Relaxed structures from a DFT study of these cases:
- the reaction La(CO)* + CO(g) → La(CO)2* at a top La atom (originally bonded to 9 F) on LaF3(0001)
- the reaction La(CO)2* + 3 F* → La vacancy + LaF3(CO)2(g) at a top La atom (originally bonded to 9 F) on LaF3(0001)
- the reaction La* + 3 F* → La vacancy + LaF3(g) at a top La atom (originally bonded to 9 F) on LaF3(0001)
- the reaction La* + 3 F* + 2 CO(g) → La vacancy + LaF3(CO)2(g) at a top La atom (originally bonded to 9 F) on LaF3(0001)
- the etch reaction LaF3(s) + 2 CO(g) → LaF3(CO)2(g) of bulk LaF3 (P-3c1)
- a top La atom (originally bonded to 9 F) carrying 1 CO on LaF3(0001)
- a top La atom (originally bonded to 9 F) carrying 2 CO on LaF3(0001)

They can include metastable forms and reference structures, such as a clean host or a free molecule. Learned potentials proposed many of the starting structures, and made any amorphous part.

A slab (2 C, 81 F, 27 La and 2 O atoms), relaxed in r2SCAN+rVV10 with the first 24 atoms held:
112
Lattice="12.3864 0 0 6.1932 10.727 0 0 0 30" pbc="T T F"
F 9.851 0.834 6.003
F 6.738 0.966 6.004
F 1.99 1.778 6.003
F 3.66 4.408 6.004
F 12.938 4.535 6
F 8.18 5.353 6.004
F 9.845 7.982 6
F 6.738 8.114 6.003
F 14.376 8.937 6
F 10.323 3.577 6.57
F 16.513 7.152 6.57
F 10.322 10.725 6.57
F 0 0 7.025
F 6.193 3.575 7.03
F 12.386 7.151 7.018
La 8.314 2.275 7.205
La 4.007 2.389 7.205
La 12.455 2.486 7.204
La 14.505 5.848 7.205
La 10.198 5.968 7.205
La 6.259 6.062 7.205
La 8.312 9.424 7.204
La 16.392 9.543 7.204
La 12.455 9.638 7.205
F 8.264 0 8.005
F 14.44 3.58 7.998
F 8.255 7.147 8.007
F 2.25 0.9 8.42
F 5.86 1.172 8.43
F 10.474 1.517 8.419
F 8.458 4.465 8.417
F 12.031 4.745 8.412
F 4.285 5.106 8.391
F 14.646 8.06 8.406
F 5.828 8.31 8.404
F 10.492 8.634 8.405
F 8.174 2.118 9.644
F 12.646 2.387 9.619
F 3.945 2.636 9.557
F 14.355 5.698 9.602
F 6.465 5.989 9.619
F 10.138 6.161 9.62
F 8.115 9.285 9.586
F 12.683 9.593 9.628
F 16.382 9.772 9.622
F 10.33 10.696 10.321
F 16.499 7.149 10.376
F 10.332 3.597 10.451
F 6.202 3.564 10.633
F 12.396 7.174 10.636
La 10.3 1.224 10.842
La 12.41 4.748 10.823
La 4.086 4.784 10.802
La 8.294 4.793 10.834
La 6.181 8.292 10.805
La 10.295 8.35 10.823
La 14.49 8.374 10.825
La 6.198 1.108 10.857
La 2.137 1.218 10.853
F 6.205 10.714 10.864
F 2.061 3.556 11.187
F 8.249 7.178 11.205
F 8.288 0.014 11.284
F 4.278 2.018 11.957
F 8.451 9.791 12.036
F 12.072 2.332 12.097
F 10.605 5.793 12.112
F 5.843 6.024 12.111
F 14.503 6.28 12.077
F 16.691 9.228 12.1
F 12.023 9.535 12.126
F 8.443 2.671 12.161
F 3.651 4.481 13.132
O 6.199 3.658 13.207
F 12.959 4.437 13.191
F 8.207 5.479 13.166
F 14.393 8.871 13.203
F 9.971 8.139 13.264
F 6.505 8.336 13.325
F 10.164 0.89 13.374
F 1.797 1.259 13.423
F 6.719 0.957 13.454
C 5.336 3.071 13.665
F 10.332 3.677 13.844
F 4.084 7.018 13.879
F 12.483 7.035 13.972
F 4.175 0.07 14.154
La 8.297 9.627 14.396
La 12.316 2.452 14.475
La 14.508 5.727 14.462
La 10.276 6.039 14.508
La 6.26 6.121 14.542
La 16.426 9.334 14.483
La 8.458 2.308 14.598
La 12.452 9.441 14.567
F 18.484 10.666 14.8
F 8.223 7.345 15.225
F 14.567 10.662 15.31
F 2.089 3.336 15.378
F 8.308 4.606 15.482
F 4.531 4.79 15.599
F 12.117 4.801 15.558
F 14.565 7.891 15.566
La 4.143 1.955 15.7
F 10.798 8.146 15.683
F 10.443 1.946 15.84
F 6.438 2.602 15.849
F 5.538 8.002 15.789
F 2.367 0.516 16.136
F 5.479 0.166 16.345
C 5.244 2.374 18.398
O 5.994 2.427 19.23

A slab (2 C, 81 F, 27 La and 2 O atoms), relaxed in r2SCAN+rVV10 with the first 24 atoms held:
112
Lattice="12.3864 0 0 6.1932 10.727 0 0 0 30" pbc="T T F"
F 9.851 0.834 6.003
F 6.738 0.966 6.004
F 1.99 1.778 6.003
F 3.66 4.408 6.004
F 12.938 4.535 6
F 8.18 5.353 6.004
F 9.845 7.982 6
F 6.738 8.114 6.003
F 14.376 8.937 6
F 10.323 3.577 6.57
F 16.513 7.152 6.57
F 10.322 10.725 6.57
F 0 0 7.025
F 6.193 3.575 7.03
F 12.386 7.151 7.018
La 8.314 2.275 7.205
La 4.007 2.389 7.205
La 12.455 2.486 7.204
La 14.505 5.848 7.205
La 10.198 5.968 7.205
La 6.259 6.062 7.205
La 8.312 9.424 7.204
La 16.392 9.543 7.204
La 12.455 9.638 7.205
F 8.254 0.005 7.997
F 2.07 3.579 7.987
F 8.254 7.145 7.988
F 2.245 0.88 8.42
F 5.83 1.166 8.41
F 10.494 1.512 8.419
F 8.457 4.465 8.428
F 12.049 4.782 8.406
F 4.292 5.095 8.421
F 14.622 8.045 8.404
F 5.835 8.329 8.411
F 10.498 8.636 8.402
F 8.187 2.108 9.63
F 12.692 2.475 9.599
F 3.901 2.589 9.611
F 14.386 5.68 9.617
F 6.48 6.037 9.631
F 10.11 6.165 9.613
F 8.18 9.22 9.608
F 12.663 9.608 9.614
F 16.311 9.749 9.602
F 6.172 3.56 10.359
F 10.365 3.596 10.422
F 16.502 7.175 10.426
F 10.301 10.693 10.405
F 0.008 0.004 10.56
F 12.399 7.166 10.603
La 6.179 1.117 10.803
La 2.089 1.226 10.837
La 10.297 1.206 10.841
La 12.423 4.748 10.825
La 4.089 4.8 10.819
La 8.309 4.777 10.84
La 6.207 8.317 10.829
La 10.278 8.324 10.822
La 14.477 8.388 10.819
F 8.262 0.027 11.218
F 2.1 3.574 11.261
F 8.232 7.122 11.273
F 4.259 2.022 12.094
F 12.184 2.235 12.06
F 8.589 2.686 12.122
F 10.577 5.792 12.081
F 5.809 6.029 12.121
F 14.537 6.272 12.09
F 16.773 9.424 12.08
F 12.054 9.496 12.095
F 8.245 9.841 12.083
O 6.445 3.717 12.732
F 12.946 4.5 13.177
F 9.812 8.054 13.173
F 14.421 8.986 13.162
F 6.791 1.035 13.261
F 3.748 4.417 13.349
F 6.512 8.283 13.326
F 10.175 0.996 13.368
F 1.939 1.476 13.411
C 5.774 3.145 13.441
F 8.226 5.272 13.394
F 10.456 3.691 13.713
F 16.4 7.205 13.768
F 10.316 10.645 13.85
F 12.431 7.225 13.967
La 12.325 2.488 14.45
La 14.441 5.904 14.51
La 10.311 6.068 14.523
La 8.325 9.468 14.473
La 16.426 9.489 14.471
La 12.486 9.647 14.497
La 8.548 2.536 14.615
La 6.064 6.155 14.571
F 18.567 10.725 14.634
La 3.844 2.116 14.781
F 8.373 0.14 15.259
F 8.159 7.202 15.286
F 14.36 3.478 15.351
F 6.609 3.914 15.407
F 12.215 5.017 15.543
F 14.485 8.122 15.546
F 10.594 8.503 15.546
F 5.659 0.944 15.72
F 4.107 5.442 15.742
F 10.506 1.903 15.798
F 9.211 4.449 15.833
F 5.536 8.166 15.758
F 2.451 0.585 15.912
C 4.468 3.292 17.42
O 4.807 3.803 18.36

A slab (2 C, 81 F, 27 La and 2 O atoms), relaxed in r2SCAN+rVV10 with the first 24 atoms held:
112
Lattice="12.3864 0 0 6.1932 10.727 0 0 0 30" pbc="T T F"
F 9.851 0.834 6.003
F 6.738 0.966 6.004
F 1.99 1.778 6.003
F 3.66 4.408 6.004
F 12.938 4.535 6
F 8.18 5.353 6.004
F 9.845 7.982 6
F 6.738 8.114 6.003
F 14.376 8.937 6
F 10.323 3.577 6.57
F 16.513 7.152 6.57
F 10.322 10.725 6.57
F 0 0 7.025
F 6.193 3.575 7.03
F 12.386 7.151 7.018
La 8.314 2.275 7.205
La 4.007 2.389 7.205
La 12.455 2.486 7.204
La 14.505 5.848 7.205
La 10.198 5.968 7.205
La 6.259 6.062 7.205
La 8.312 9.424 7.204
La 16.392 9.543 7.204
La 12.455 9.638 7.205
F 8.254 0.005 7.997
F 2.07 3.579 7.987
F 8.254 7.145 7.988
F 2.245 0.88 8.42
F 5.83 1.166 8.41
F 10.494 1.513 8.419
F 8.457 4.464 8.428
F 12.049 4.783 8.406
F 4.292 5.096 8.421
F 14.621 8.045 8.404
F 5.835 8.329 8.412
F 10.498 8.635 8.402
F 8.187 2.108 9.63
F 12.693 2.477 9.599
F 3.901 2.589 9.612
F 14.387 5.68 9.617
F 6.481 6.037 9.632
F 10.109 6.165 9.614
F 8.181 9.219 9.607
F 12.663 9.609 9.613
F 16.31 9.748 9.602
F 6.172 3.559 10.358
F 10.365 3.596 10.424
F 16.502 7.176 10.428
F 10.3 10.692 10.407
F 0.008 0.005 10.553
F 12.399 7.166 10.599
La 6.178 1.117 10.803
La 2.088 1.227 10.836
La 10.297 1.206 10.842
La 12.423 4.749 10.825
La 4.089 4.801 10.82
La 8.309 4.777 10.84
La 6.208 8.318 10.829
La 10.278 8.324 10.822
La 14.476 8.389 10.818
F 8.261 0.027 11.218
F 2.1 3.574 11.262
F 8.232 7.122 11.273
F 4.258 2.024 12.095
F 12.185 2.232 12.06
F 8.589 2.686 12.122
F 10.578 5.794 12.081
F 5.808 6.029 12.122
F 14.536 6.273 12.09
F 16.775 9.429 12.08
F 12.056 9.495 12.094
F 8.24 9.841 12.082
O 6.446 3.718 12.731
F 12.945 4.499 13.177
F 9.81 8.056 13.172
F 14.423 8.988 13.16
F 6.79 1.035 13.26
F 3.75 4.421 13.348
F 6.51 8.283 13.325
F 10.175 0.999 13.37
F 1.939 1.474 13.411
C 5.774 3.146 13.44
F 8.226 5.272 13.396
F 10.456 3.693 13.713
F 16.4 7.207 13.771
F 10.316 10.644 13.851
F 12.432 7.225 13.961
La 12.325 2.488 14.449
La 14.44 5.904 14.511
La 10.311 6.07 14.523
La 8.323 9.468 14.472
La 16.426 9.492 14.47
La 12.487 9.646 14.496
F 12.373 0 14.633
La 8.547 2.539 14.617
La 6.062 6.157 14.573
La 3.844 2.115 14.779
F 8.372 0.142 15.259
F 14.36 3.476 15.35
F 8.158 7.203 15.286
F 6.61 3.915 15.408
F 12.217 5.021 15.543
F 14.48 8.124 15.544
F 10.597 8.498 15.545
F 5.661 0.942 15.718
F 4.107 5.438 15.744
F 10.506 1.904 15.799
F 9.21 4.452 15.834
F 5.54 8.174 15.754
F 2.454 0.583 15.912
C 4.523 3.23 17.422
O 4.918 3.695 18.364

A slab (2 C, 81 F, 27 La and 2 O atoms), relaxed in r2SCAN+rVV10 with the first 24 atoms held:
112
Lattice="12.3864 0 0 6.1932 10.727 0 0 0 30" pbc="T T F"
F 9.851 0.834 6.003
F 6.738 0.966 6.004
F 1.99 1.778 6.003
F 3.66 4.408 6.004
F 12.938 4.535 6
F 8.18 5.353 6.004
F 9.845 7.982 6
F 6.738 8.114 6.003
F 14.376 8.937 6
F 10.323 3.577 6.57
F 16.513 7.152 6.57
F 10.322 10.725 6.57
F 0 0 7.025
F 6.193 3.575 7.03
F 12.386 7.151 7.018
La 8.314 2.275 7.205
La 4.007 2.389 7.205
La 12.455 2.486 7.204
La 14.505 5.848 7.205
La 10.198 5.968 7.205
La 6.259 6.062 7.205
La 8.312 9.424 7.204
La 16.392 9.543 7.204
La 12.455 9.638 7.205
F 8.254 0.005 7.997
F 2.07 3.579 7.988
F 8.254 7.145 7.989
F 2.245 0.881 8.419
F 5.831 1.166 8.41
F 10.493 1.512 8.418
F 8.456 4.465 8.428
F 12.05 4.781 8.405
F 4.291 5.095 8.421
F 14.622 8.045 8.404
F 5.835 8.33 8.411
F 10.497 8.636 8.402
F 8.186 2.109 9.629
F 12.692 2.473 9.598
F 3.902 2.589 9.613
F 14.384 5.681 9.617
F 6.48 6.037 9.631
F 10.111 6.166 9.613
F 8.179 9.222 9.607
F 12.663 9.606 9.613
F 16.312 9.749 9.602
F 6.172 3.56 10.361
F 10.363 3.596 10.418
F 16.503 7.175 10.423
F 10.301 10.693 10.404
F 0.007 0.005 10.565
F 12.399 7.165 10.61
La 6.179 1.118 10.802
La 2.089 1.226 10.835
La 10.296 1.207 10.841
La 12.421 4.746 10.826
La 4.088 4.802 10.82
La 8.309 4.777 10.84
La 6.207 8.317 10.829
La 10.278 8.325 10.823
La 14.477 8.388 10.819
F 8.261 0.027 11.217
F 2.1 3.573 11.262
F 8.233 7.122 11.271
F 4.259 2.022 12.097
F 12.179 2.242 12.059
F 8.588 2.688 12.122
F 10.576 5.789 12.081
F 5.805 6.029 12.121
F 14.543 6.273 12.091
F 16.772 9.422 12.08
F 12.053 9.498 12.094
F 8.248 9.841 12.083
O 6.447 3.721 12.734
F 12.947 4.503 13.177
F 9.812 8.052 13.173
F 14.42 8.988 13.162
F 6.79 1.037 13.26
F 3.749 4.419 13.35
F 6.517 8.279 13.321
F 10.17 0.996 13.366
F 1.937 1.48 13.405
C 5.776 3.148 13.442
F 8.226 5.274 13.398
F 10.455 3.692 13.715
F 16.402 7.208 13.776
F 10.312 10.643 13.851
F 12.431 7.224 13.965
La 12.326 2.49 14.45
La 14.442 5.905 14.512
La 10.311 6.068 14.523
La 8.321 9.465 14.474
La 16.424 9.494 14.471
La 12.485 9.646 14.497
F 12.374 0.002 14.622
La 8.547 2.538 14.618
La 6.063 6.157 14.575
La 3.841 2.115 14.773
F 8.37 0.143 15.261
F 8.159 7.2 15.29
F 14.361 3.478 15.35
F 6.614 3.913 15.41
F 12.217 5.018 15.544
F 14.482 8.124 15.546
F 10.595 8.501 15.546
F 5.66 0.941 15.716
F 4.112 5.438 15.747
F 5.552 8.185 15.747
F 10.508 1.898 15.797
F 9.213 4.449 15.837
F 2.447 0.586 15.907
C 4.565 3.169 17.427
O 5.002 3.58 18.375

A molecule (2 C, 3 F, 1 La and 2 O atoms), relaxed in r2SCAN+rVV10:
8
pbc="F F F"
La 0.224 0.309 0.522
F 1.15 2.141 -0.026
F -1.119 -0.557 -0.901
F 1.315 -1.033 1.755
C -2.697 0.546 1.255
O -3.809 0.432 1.171
C 2.121 -0.72 -1.496
O 2.816 -1.119 -2.28
